Relaxed point defects in CaMo2O7 (P21)

Each is one defect in a periodic cell, named by the atoms that it adds and removes. Nearby atoms may have rearranged, and its site needn't be the most stable one. Unless it was free, the lattice is the bulk crystal's, which may come from another functional.

P in place of one Mo atom (Ca6Mo11O42P, charge -1), loosely relaxed in r2SCAN:
60
Lattice="6.9899 7.3312 0.0153 -1.4052 7.3312 7.2209 5.5848 -7.3312 7.2362" pbc="T T T"
O 2.84 3.667 2.017
O 5.747 3.927 2.011
O 0.745 0.147 2.579
Mo 4.356 4.269 3.003
O 4.257 5.951 3.211
O 7.596 2.464 3.97
Mo 7.861 0.799 4.149
Mo 0.981 0.739 4.205
O 0.965 2.433 4.234
O 4.507 3.501 4.577
O 2.644 0.106 4.947
O 2.649 7.813 4.935
O 6.718 0.161 5.3
O 6.714 7.488 5.281
Mo 10.289 0.168 6.579
Mo 3.302 7.421 6.619
Mo 3.284 -0.057 6.679
O 4.301 5.994 6.686
O 9.309 3.504 6.806
O 4.439 -1.36 6.917
Ca 4.701 3.655 6.855
O 2.281 3.825 6.873
Ca 5.08 -3.693 7.003
Ca 4.568 11.023 6.962
O 11.465 1.348 7.134
O 4.132 1.381 7.153
O 4.405 8.645 7.215
O 6.848 4.914 7.307
O 7.147 -2.49 7.404
O 7.076 -4.933 7.533
O -0.243 5.045 7.454
Ca -0.419 7.496 7.537
Ca 6.618 -0.277 7.574
O 6.901 2.196 7.611
Ca 6.464 7.271 7.555
P 8.011 -3.728 7.698
O 8.948 0.121 7.662
O 8.875 7.055 7.689
O 1.949 7.208 7.67
O 7.035 9.617 7.706
Mo 7.912 3.603 7.812
Mo 0.898 3.79 7.904
O 4.457 -3.494 9.228
O 4.439 3.911 9.158
O 8.539 3.831 9.545
O 1.546 3.999 9.636
O 6.38 -0.104 9.826
O 6.319 7.329 9.821
Mo 3.278 4.44 10.35
Mo 10.208 4.325 10.363
O 10.253 6.012 10.545
O 3.393 6.125 10.508
O 6.308 2.417 11.042
Mo 6.523 0.765 11.334
O 10.415 3.553 11.917
O 3.516 3.69 11.909
O 8.205 7.866 12.108
O 5.328 0.207 12.472
O 9.729 5.994 13.873
O 7.885 3.508 14.125

P in place of one Mo atom (Ca6Mo11O42P, charge +1), loosely relaxed in r2SCAN:
60
Lattice="6.9899 7.3312 0.0153 -1.4052 7.3312 7.2209 5.5848 -7.3312 7.2362" pbc="T T T"
O 3.591 3.684 0.964
O 6.013 3.906 2.113
O 0.842 0.343 2.575
O 2.288 3.245 2.712
Mo 4.469 4.115 2.867
O 4.241 5.772 3.079
O 1.152 3.107 3.668
Mo 1.169 1.22 3.996
O 7.655 2.323 4.072
O 4.542 3.393 4.46
O 2.721 0.568 4.736
O 2.614 7.724 4.882
O 6.927 8.218 5.126
O 6.706 -0.023 5.256
Mo 3.346 0.04 6.48
Mo 10.25 0.01 6.567
O 4.374 6.004 6.607
Mo 3.259 7.355 6.562
O 4.326 -1.384 6.684
O 9.39 3.55 6.774
O 2.3 3.584 6.784
Ca 4.768 3.652 6.791
Ca 4.84 -3.755 6.938
Ca 4.774 10.966 7.028
O 4.321 1.306 7.136
O 11.381 1.252 7.08
O 6.927 4.978 7.202
O 4.258 8.671 7.151
O 6.933 2.251 7.449
O -0.137 5.002 7.398
O 8.879 7.219 7.399
Ca -0.499 7.359 7.443
Ca 6.447 7.288 7.491
Ca 6.532 -0.183 7.571
O 8.883 -0.025 7.614
O 1.902 7.091 7.597
O 7.012 -4.991 7.666
Mo 7.95 3.641 7.725
O 6.912 9.627 7.676
Mo 0.947 3.698 7.861
O 6.872 -2.537 7.984
P 7.642 -3.783 8.27
O 4.501 3.982 9.094
O 11.362 3.548 9.264
O 8.488 3.806 9.492
O 1.61 3.88 9.569
O 6.289 7.291 9.736
O 6.277 0.281 9.756
Mo 3.32 4.395 10.316
Mo 10.164 4.191 10.357
O 10.35 5.873 10.435
O 3.29 6.076 10.543
O 6.438 2.612 11.344
Mo 6.454 7.975 11.345
Mo 6.498 0.92 11.36
O 3.59 3.612 11.852
O 10.32 3.495 11.967
O 8.195 7.598 12.074
O 5.28 0.305 12.448
O 9.759 5.867 13.968

P in place of one Mo atom (Ca6Mo11O42P, atomic moments summing to 0.9 μB), loosely relaxed in r2SCAN:
60
Lattice="6.9899 7.3312 0.0153 -1.4052 7.3312 7.2209 5.5848 -7.3312 7.2362" pbc="T T T"
O 5.877 3.948 1.994
O 2.963 4.001 2.373
O 0.913 0.009 2.758
Mo 4.673 4.441 3.153
O 4.759 6.12 3.364
O 7.824 2.408 3.856
O 0.989 2.169 4.008
P 0.997 0.639 4.12
O 2.447 0.215 4.741
O 4.9 3.642 4.687
O 2.541 7.575 4.869
O 6.721 0.229 5.22
O 6.951 7.599 5.174
Mo 3.196 0.011 6.444
Mo 10.214 0.052 6.646
Mo 3.229 7.358 6.57
O 4.203 -1.397 6.656
O 4.257 5.958 6.743
O 9.3 3.536 6.845
O 4.263 1.312 6.938
O 2.308 3.638 6.852
Ca 4.738 3.632 6.95
Ca 4.746 -3.709 6.961
O 4.312 8.657 7.04
Ca 4.75 10.978 6.956
O 11.288 1.315 7.225
O 6.854 -2.329 7.344
O 6.88 4.991 7.331
O -0.14 5.023 7.397
Ca 6.441 7.321 7.43
Ca 6.37 -0.02 7.498
O 8.852 7.249 7.538
O 8.804 -0.062 7.639
O 1.876 7.256 7.637
O 6.919 -5.023 7.737
O 6.878 2.293 7.697
Ca -0.567 7.332 7.664
O 6.917 9.642 7.692
Mo 7.925 -3.606 7.89
Mo 0.93 3.724 7.889
Mo 7.917 3.686 7.869
O 4.493 -3.35 9.22
O 4.484 3.883 9.22
O 1.58 3.947 9.604
O 8.559 3.94 9.585
O 6.356 7.271 9.738
O 6.163 -0.027 9.803
Mo 3.285 4.371 10.39
Mo 10.245 4.43 10.38
O 3.385 6.045 10.626
O 10.276 6.109 10.59
O 6.356 2.402 11.211
Mo 6.527 8.063 11.291
Mo 6.408 0.717 11.37
O 3.488 3.543 11.914
O 10.482 3.646 11.922
O 8.213 7.666 12.139
O 5.241 0.218 12.57
O 7.901 3.588 14.086
O 9.78 5.95 14.051
